Relaxed structures: R-3m SrCN2(11-20) on P63mc CdBr2(0001) [4H polytype]

3 cells of SrCN2(11-20) on 8 of CdBr2(0001), with [2-201] along [1-100]; the film is strained by +5.0% and +1.5% in the plane and −4.6% along its normal. The learned potential PET-MAD placed the film on the substrate, for up to three pairs of terminations. DFT then relaxed up to 6 Å on each side of the interface, with the rest of the substrate held and the rest of the film rigid, and the same atoms of each slab alone.

The interface (64 Br, 30 C, 32 Cd, 60 N and 30 Sr atoms), relaxed in r2SCAN+rVV10:
216
Lattice="0 6.9108 0 -15.9598 0 0 0 0 56" pbc="T T F"
Br -11.97 2.3 7.049
Br -7.98 2.3 7.049
Br -3.99 2.3 7.049
Br 0 2.3 7.049
Br -13.965 5.755 7.049
Br -9.975 5.755 7.049
Br -5.985 5.755 7.049
Br -1.995 5.755 7.049
Cd -13.964 1.148 8.61
Cd -9.974 1.148 8.61
Cd -5.984 1.148 8.61
Cd -1.994 1.148 8.61
Cd -11.969 4.603 8.61
Cd -7.979 4.603 8.61
Cd -3.989 4.603 8.61
Cd 0.001 4.603 8.61
Br -13.965 3.451 10.171
Br -9.975 3.451 10.171
Br -5.985 3.451 10.171
Br -1.995 3.451 10.171
Br -11.97 6.907 10.171
Br -7.98 6.907 10.171
Br -3.99 6.907 10.171
Br 0 6.907 10.171
Br -13.965 1.152 13.313
Br -9.975 1.152 13.313
Br -5.985 1.152 13.313
Br -1.995 1.152 13.313
Br -11.97 4.607 13.313
Br -7.98 4.607 13.313
Br -3.99 4.607 13.313
Br 0 4.607 13.313
Cd -11.97 2.304 14.884
Cd -7.98 2.304 14.884
Cd -3.99 2.304 14.884
Cd 0 2.304 14.884
Cd -13.965 5.759 14.884
Cd -9.975 5.759 14.884
Cd -5.985 5.759 14.884
Cd -1.995 5.759 14.884
Br -11.97 0 16.454
Br -7.98 0 16.454
Br -3.99 0 16.454
Br 0 0 16.454
Br -13.965 3.455 16.454
Br -9.975 3.455 16.454
Br -5.985 3.455 16.454
Br -1.995 3.455 16.454
Br -11.97 2.304 19.619
Br -7.98 2.304 19.619
Br -3.99 2.304 19.619
Br 0 2.304 19.619
Br -13.965 5.759 19.619
Br -9.975 5.759 19.619
Br -5.985 5.759 19.619
Br -1.995 5.759 19.619
Cd -13.965 1.152 21.19
Cd -9.975 1.152 21.19
Cd -5.985 1.152 21.19
Cd -1.995 1.152 21.19
Cd -11.97 4.607 21.19
Cd -7.98 4.607 21.19
Cd -3.99 4.607 21.19
Cd 0 4.607 21.19
Br -11.97 0 22.761
Br -7.98 0 22.761
Br -3.99 0 22.761
Br 0 0 22.761
Br -13.965 3.455 22.761
Br -9.975 3.455 22.761
Br -5.985 3.455 22.761
Br -1.995 3.455 22.761
Br -9.981 1.149 25.894
Br -5.948 1.12 25.894
Br -15.912 4.575 25.92
Br -11.957 4.596 25.914
Br -8.014 4.615 25.926
Br -4.011 4.622 25.916
Br -14.034 1.167 25.958
Br -1.975 1.16 25.951
Cd -12.004 2.271 27.446
Cd -7.931 2.268 27.421
Cd -1.962 5.713 27.423
Cd -3.987 2.339 27.485
Cd -13.937 5.75 27.481
Cd -6.036 5.74 27.5
Cd -9.996 5.813 27.509
Cd -0.03 2.324 27.6
Br -3.987 0 29.006
Br -9.988 3.437 28.976
Br -6.012 3.437 29.044
Br -7.98 0.027 29.068
Br -13.939 3.463 29.105
Br -2.016 3.474 29.083
Br -0.042 6.849 29.076
Br -11.997 6.906 29.059
Sr -15.172 5.274 32.031
N -10.485 0.571 32.109
Sr -4.551 0.664 32.105
N -14.501 0.783 32.089
C -15.168 1.818 32.079
N -15.835 2.855 32.07
Sr -9.854 2.974 32.129
N -3.897 3.068 32.084
C -4.541 4.117 32.098
N -5.19 5.164 32.112
N -9.206 5.378 32.109
C -9.846 6.429 32.107
Sr -12.516 0.661 33.748
Sr -1.875 2.969 33.729
N -2.705 0.417 33.831
C -12.531 4.12 33.833
N -13.365 5.027 33.804
Sr -7.196 5.271 33.76
N -1.032 5.519 33.794
C -1.869 6.423 33.816
N -6.37 0.905 33.855
C -7.197 1.817 33.864
N -8.024 2.729 33.863
N -11.697 3.214 33.854
N -10.688 0.428 35.747
N -14.352 0.9 35.742
C -15.18 1.817 35.737
N -0.048 2.733 35.735
N -3.704 3.203 35.737
C -4.533 4.119 35.742
C -9.86 6.423 35.747
Sr -4.531 0.662 35.776
Sr -9.862 2.968 35.785
N -5.361 5.035 35.751
Sr -15.181 5.272 35.755
N -9.033 5.507 35.75
N -2.637 0.482 37.633
Sr -12.519 0.665 37.632
N -6.439 0.848 37.633
C -7.196 1.818 37.631
N -7.957 2.786 37.633
Sr -1.879 2.968 37.632
N -11.759 3.151 37.633
C -12.516 4.122 37.631
N -13.277 5.089 37.633
Sr -7.199 5.272 37.632
N -1.119 5.455 37.633
C -1.876 6.426 37.631
N -10.617 0.482 39.518
Sr -4.539 0.665 39.517
N -14.419 0.848 39.517
C -15.176 1.818 39.516
N -15.937 2.786 39.518
Sr -9.859 2.968 39.517
N -3.779 3.151 39.517
C -4.536 4.122 39.516
N -5.297 5.089 39.518
Sr -15.179 5.272 39.517
N -9.099 5.455 39.517
C -9.856 6.426 39.516
N -2.637 0.482 41.403
Sr -12.519 0.665 41.402
N -6.439 0.848 41.402
C -7.196 1.818 41.401
N -7.957 2.786 41.403
Sr -1.879 2.968 41.402
N -11.759 3.151 41.402
C -12.516 4.122 41.401
N -13.277 5.089 41.403
Sr -7.199 5.272 41.402
N -1.119 5.455 41.402
C -1.876 6.426 41.401
N -10.617 0.482 43.288
Sr -4.539 0.665 43.287
N -14.419 0.848 43.287
C -15.176 1.818 43.286
N -15.937 2.786 43.288
Sr -9.859 2.968 43.287
N -3.779 3.151 43.287
C -4.536 4.122 43.286
N -5.297 5.089 43.288
Sr -15.179 5.272 43.287
N -9.099 5.455 43.287
C -9.856 6.426 43.286
N -2.709 0.42 45.203
Sr -12.516 0.661 45.151
N -6.362 0.904 45.209
C -7.195 1.815 45.21
N -8.029 2.724 45.203
Sr -1.877 2.965 45.151
N -11.682 3.208 45.209
C -12.515 4.118 45.21
N -13.349 5.027 45.203
Sr -7.196 5.269 45.151
N -1.042 5.511 45.209
C -1.875 6.422 45.21
N -10.694 0.414 47.111
N -14.346 0.909 47.11
C -15.181 1.813 47.102
N -0.054 2.718 47.111
N -3.706 3.213 47.11
C -4.541 4.117 47.102
N -5.374 5.022 47.111
N -9.026 5.517 47.11
C -9.861 6.42 47.102
Sr -4.531 0.656 47.22
Sr -9.851 2.96 47.22
Sr -15.171 5.263 47.22
N -2.501 0.552 48.872
Sr -12.524 0.663 48.852
N -6.53 0.76 48.892
C -7.173 1.81 48.896
N -7.821 2.856 48.872
Sr -1.884 2.966 48.852
N -11.85 3.064 48.892
C -12.493 4.114 48.896
N -13.14 5.159 48.872
Sr -7.204 5.27 48.852
N -1.21 5.368 48.892
C -1.853 6.417 48.896

The strained slab of R-3m SrCN2(11-20) alone (30 C, 60 N and 30 Sr atoms), relaxed in r2SCAN+rVV10:
120
Lattice="0 6.9108 0 -15.9598 0 0 0 0 30.24" pbc="T T F"
N -10.49 0.571 6.742
Sr -4.54 0.666 6.744
N -14.55 0.761 6.742
C -15.181 1.819 6.737
N -15.812 2.877 6.741
Sr -9.844 2.974 6.746
N -3.915 3.063 6.741
C -4.544 4.122 6.736
N -5.176 5.179 6.74
Sr -15.167 5.274 6.746
N -9.214 5.374 6.738
C -9.853 6.428 6.736
Sr -12.517 0.669 8.391
Sr -1.879 2.973 8.389
Sr -7.196 5.273 8.396
N -2.712 0.421 8.478
N -6.361 0.91 8.486
C -7.194 1.817 8.49
N -8.028 2.723 8.485
N -11.679 3.217 8.477
C -12.513 4.124 8.484
N -13.348 5.028 8.483
N -1.041 5.522 8.477
C -1.876 6.427 8.482
N -10.691 0.429 10.392
Sr -4.536 0.666 10.432
N -14.349 0.905 10.39
C -15.18 1.819 10.388
N -0.05 2.733 10.391
Sr -9.858 2.969 10.432
N -3.71 3.207 10.391
C -4.539 4.122 10.391
N -5.369 5.038 10.394
Sr -15.179 5.274 10.431
N -9.029 5.513 10.389
C -9.86 6.426 10.389
N -2.64 0.485 12.295
Sr -12.521 0.668 12.294
N -6.442 0.851 12.294
C -7.199 1.822 12.293
N -7.96 2.789 12.295
Sr -1.882 2.972 12.294
N -11.762 3.155 12.294
C -12.519 4.125 12.293
N -13.28 5.093 12.295
Sr -7.202 5.275 12.294
N -1.122 5.458 12.294
C -1.879 6.429 12.293
N -10.62 0.485 14.18
Sr -4.542 0.668 14.178
N -14.422 0.851 14.179
C -15.179 1.822 14.178
N -15.94 2.789 14.18
Sr -9.862 2.972 14.178
N -3.782 3.155 14.179
C -4.539 4.125 14.178
N -5.3 5.093 14.18
Sr -15.181 5.275 14.178
N -9.102 5.458 14.179
C -9.859 6.429 14.178
N -2.64 0.485 16.064
Sr -12.521 0.668 16.063
N -6.442 0.851 16.064
C -7.199 1.822 16.062
N -7.96 2.789 16.064
Sr -1.882 2.972 16.063
N -11.762 3.155 16.064
C -12.519 4.125 16.062
N -13.28 5.093 16.064
Sr -7.202 5.275 16.063
N -1.122 5.458 16.064
C -1.879 6.429 16.062
N -10.62 0.485 17.949
Sr -4.542 0.668 17.948
N -14.422 0.851 17.948
C -15.179 1.822 17.947
N -15.94 2.789 17.949
Sr -9.862 2.972 17.948
N -3.782 3.155 17.948
C -4.539 4.125 17.947
N -5.3 5.093 17.949
Sr -15.181 5.275 17.948
N -9.102 5.458 17.948
C -9.859 6.429 17.947
Sr -12.519 0.665 19.813
Sr -1.879 2.968 19.813
Sr -7.199 5.272 19.813
N -2.712 0.424 19.864
N -6.365 0.907 19.87
C -7.198 1.818 19.872
N -8.032 2.727 19.864
N -11.685 3.211 19.87
C -12.518 4.122 19.872
N -13.352 5.031 19.864
N -1.045 5.515 19.87
C -1.878 6.425 19.872
N -10.697 0.418 21.773
N -14.348 0.913 21.772
C -15.184 1.817 21.764
N -0.057 2.721 21.773
N -3.709 3.216 21.772
C -4.544 4.12 21.764
N -5.377 5.025 21.773
N -9.029 5.52 21.772
C -9.864 6.424 21.764
Sr -4.534 0.659 21.882
Sr -9.854 2.963 21.882
Sr -15.174 5.267 21.882
N -2.503 0.556 23.534
Sr -12.527 0.666 23.513
N -7.823 2.859 23.534
Sr -1.887 2.97 23.513
N -13.143 5.163 23.534
Sr -7.207 5.273 23.513
N -6.533 0.764 23.554
C -7.176 1.814 23.557
N -11.853 3.067 23.554
C -12.496 4.117 23.557
N -1.213 5.371 23.554
C -1.856 6.421 23.557
